Relaxed structures from a DFT study of Ge on Ru's site at the basal ⟨a⟩ edge dislocation in Ru (P63/mmc)

They can include metastable forms and reference structures, such as a clean host or a free molecule. Learned potentials proposed many of the starting structures, and made any amorphous part.

The defect in the perfect supercell (GeRu255), relaxed in PBEsol with the first 18 atoms held:
256
Lattice="21.528 0 0 10.764 16.9908 0 0 0 9.3219" pbc="T T T"
Ru 9.419 6.372 0.775
Ru 12.11 6.372 0.775
Ru 20.183 10.619 0.775
Ru 22.874 10.619 0.775
Ru 10.764 0 1.555
Ru 10.764 4.248 1.555
Ru 21.528 12.743 1.555
Ru 10.764 2.124 3.106
Ru 21.528 14.867 3.106
Ru 9.419 6.372 5.436
Ru 12.11 6.372 5.436
Ru 20.183 10.619 5.436
Ru 22.874 10.619 5.436
Ru 10.764 0 6.216
Ru 10.764 4.248 6.216
Ru 21.528 12.743 6.216
Ru 10.764 2.124 7.767
Ru 21.528 14.867 7.767
Ru 4.038 2.128 0.77
Ru 6.728 2.122 0.775
Ru 9.417 2.124 0.774
Ru 12.11 2.123 0.775
Ru 14.8 2.122 0.775
Ru 17.491 2.127 0.771
Ru 20.18 2.154 0.77
Ru 22.878 2.154 0.77
Ru 4.039 6.375 0.773
Ru 6.728 6.372 0.774
Ru 14.801 6.371 0.774
Ru 17.491 6.374 0.773
Ru 20.183 6.375 0.774
Ru 22.875 6.375 0.774
Ru 6.726 10.617 0.773
Ru 9.419 10.616 0.773
Ru 12.111 10.615 0.773
Ru 14.803 10.616 0.774
Ru 17.492 10.619 0.774
Ru 25.565 10.619 0.774
Ru 9.417 14.837 0.769
Ru 12.113 14.839 0.77
Ru 14.803 14.864 0.772
Ru 17.493 14.87 0.775
Ru 20.181 14.868 0.775
Ru 22.874 14.867 0.774
Ru 25.564 14.869 0.775
Ru 28.254 14.863 0.771
Ge 0.002 0 1.552
Ru 2.717 0.001 1.561
Ru 5.367 0.001 1.552
Ru 8.077 0.001 1.555
Ru 13.454 -0.001 1.554
Ru 16.163 -0.001 1.552
Ru 18.815 -0.001 1.56
Ru 5.384 4.249 1.554
Ru 8.075 4.246 1.553
Ru 13.455 4.245 1.554
Ru 16.146 4.249 1.553
Ru 21.529 4.239 1.552
Ru 2.698 4.256 1.553
Ru 18.834 4.256 1.553
Ru 5.383 8.496 1.554
Ru 8.074 8.492 1.554
Ru 10.765 8.504 1.553
Ru 13.457 8.491 1.553
Ru 16.147 8.495 1.554
Ru 18.838 8.5 1.554
Ru 21.529 8.487 1.555
Ru 24.22 8.499 1.555
Ru 8.07 12.734 1.554
Ru 13.461 12.735 1.553
Ru 16.148 12.741 1.553
Ru 18.84 12.745 1.553
Ru 24.219 12.745 1.554
Ru 26.91 12.741 1.554
Ru 10.766 12.752 1.552
Ru 2.694 2.127 3.103
Ru 5.383 2.127 3.105
Ru 8.073 2.125 3.104
Ru 13.456 2.124 3.104
Ru 16.146 2.126 3.105
Ru 18.836 2.126 3.104
Ru 21.529 2.152 3.105
Ru 5.383 6.372 3.104
Ru 8.073 6.371 3.104
Ru 10.765 6.368 3.104
Ru 13.456 6.371 3.104
Ru 16.146 6.371 3.104
Ru 18.838 6.368 3.103
Ru 21.529 6.375 3.104
Ru 24.219 6.367 3.103
Ru 8.074 10.623 3.103
Ru 10.764 10.616 3.103
Ru 13.455 10.623 3.103
Ru 16.147 10.62 3.104
Ru 18.838 10.62 3.105
Ru 21.529 10.622 3.104
Ru 24.22 10.62 3.104
Ru 26.91 10.62 3.105
Ru 10.765 14.836 3.106
Ru 13.458 14.864 3.103
Ru 16.147 14.865 3.104
Ru 18.837 14.867 3.104
Ru 24.22 14.866 3.104
Ru 26.91 14.864 3.105
Ru 29.6 14.864 3.103
Ru 1.37 0.001 3.896
Ru 4.039 0 3.884
Ru 6.729 0 3.883
Ru 9.419 0 3.885
Ru 12.112 -0.001 3.885
Ru 14.801 0 3.883
Ru 17.492 0 3.883
Ru 20.162 0 3.895
Ru 4.037 4.246 3.883
Ru 6.729 4.248 3.884
Ru 9.419 4.247 3.885
Ru 12.11 4.247 3.885
Ru 14.801 4.247 3.884
Ru 17.493 4.247 3.881
Ru 20.18 4.256 3.885
Ru 22.878 4.257 3.885
Ru 6.729 8.495 3.884
Ru 9.419 8.491 3.884
Ru 12.111 8.491 3.884
Ru 14.801 8.495 3.884
Ru 17.493 8.496 3.883
Ru 20.183 8.499 3.884
Ru 22.875 8.5 3.884
Ru 25.565 8.495 3.884
Ru 9.415 12.734 3.884
Ru 12.114 12.734 3.885
Ru 14.801 12.744 3.883
Ru 17.493 12.744 3.884
Ru 20.184 12.744 3.886
Ru 22.875 12.744 3.885
Ru 25.565 12.743 3.884
Ru 28.258 12.745 3.883
Ru 1.348 2.13 5.432
Ru 4.037 2.124 5.434
Ru 6.728 2.124 5.434
Ru 9.418 2.124 5.436
Ru 12.11 2.122 5.436
Ru 14.799 2.123 5.434
Ru 17.492 2.124 5.433
Ru 20.182 2.131 5.432
Ru 4.038 6.373 5.434
Ru 6.728 6.371 5.434
Ru 14.801 6.37 5.434
Ru 17.491 6.372 5.434
Ru 20.182 6.376 5.435
Ru 22.875 6.376 5.435
Ru 6.727 10.619 5.434
Ru 9.418 10.616 5.434
Ru 12.111 10.615 5.435
Ru 14.802 10.618 5.433
Ru 17.492 10.62 5.433
Ru 25.565 10.621 5.434
Ru 9.418 14.86 5.432
Ru 12.111 14.86 5.432
Ru 14.801 14.866 5.434
Ru 17.493 14.868 5.434
Ru 20.182 14.868 5.436
Ru 22.873 14.868 5.436
Ru 25.564 14.868 5.433
Ru 28.256 14.867 5.434
Ru 0.001 0 6.207
Ru 2.675 -0.001 6.214
Ru 5.386 0 6.216
Ru 8.073 0.001 6.215
Ru 13.456 -0.001 6.214
Ru 16.145 -0.001 6.214
Ru 18.855 0 6.214
Ru 5.384 4.247 6.215
Ru 8.075 4.248 6.216
Ru 13.455 4.248 6.215
Ru 16.146 4.247 6.214
Ru 21.53 4.249 6.214
Ru 2.694 4.251 6.213
Ru 18.837 4.25 6.213
Ru 5.383 8.496 6.215
Ru 8.075 8.495 6.214
Ru 10.765 8.494 6.216
Ru 13.457 8.494 6.214
Ru 16.147 8.495 6.214
Ru 18.838 8.496 6.215
Ru 21.529 8.497 6.217
Ru 24.221 8.496 6.215
Ru 8.074 12.74 6.213
Ru 10.765 12.742 6.214
Ru 13.458 12.74 6.214
Ru 16.148 12.743 6.215
Ru 18.838 12.742 6.216
Ru 24.22 12.743 6.215
Ru 26.911 12.744 6.215
Ru 2.693 2.127 7.761
Ru 5.382 2.124 7.764
Ru 8.072 2.124 7.765
Ru 13.455 2.123 7.765
Ru 16.147 2.123 7.764
Ru 18.836 2.127 7.762
Ru 21.529 2.127 7.76
Ru 5.383 6.372 7.765
Ru 8.073 6.371 7.765
Ru 10.765 6.371 7.766
Ru 13.456 6.371 7.766
Ru 16.146 6.372 7.764
Ru 18.837 6.376 7.763
Ru 21.529 6.368 7.765
Ru 24.221 6.375 7.764
Ru 8.073 10.615 7.763
Ru 10.765 10.622 7.766
Ru 13.456 10.615 7.763
Ru 16.147 10.619 7.765
Ru 18.837 10.62 7.766
Ru 21.529 10.62 7.766
Ru 24.219 10.62 7.765
Ru 26.911 10.619 7.765
Ru 10.766 14.864 7.761
Ru 13.458 14.864 7.762
Ru 16.147 14.866 7.764
Ru 18.837 14.867 7.765
Ru 24.219 14.867 7.765
Ru 26.911 14.868 7.764
Ru 29.6 14.864 7.762
Ru 1.348 0 8.519
Ru 4.036 0 8.544
Ru 6.728 0 8.544
Ru 9.417 0.001 8.545
Ru 12.112 -0.001 8.546
Ru 14.802 0 8.544
Ru 17.495 -0.001 8.544
Ru 20.183 -0.001 8.518
Ru 4.038 4.248 8.544
Ru 6.728 4.248 8.546
Ru 9.419 4.247 8.546
Ru 12.11 4.247 8.546
Ru 14.802 4.247 8.545
Ru 17.492 4.247 8.544
Ru 20.183 4.257 8.539
Ru 22.875 4.257 8.539
Ru 6.728 8.494 8.545
Ru 9.42 8.491 8.545
Ru 12.11 8.49 8.545
Ru 14.803 8.494 8.545
Ru 17.492 8.496 8.545
Ru 20.184 8.5 8.546
Ru 22.875 8.499 8.545
Ru 25.566 8.497 8.545
Ru 9.419 12.732 8.539
Ru 12.112 12.734 8.539
Ru 14.802 12.743 8.545
Ru 17.493 12.744 8.546
Ru 20.184 12.744 8.546
Ru 22.874 12.744 8.546
Ru 25.566 12.743 8.546
Ru 28.256 12.743 8.544
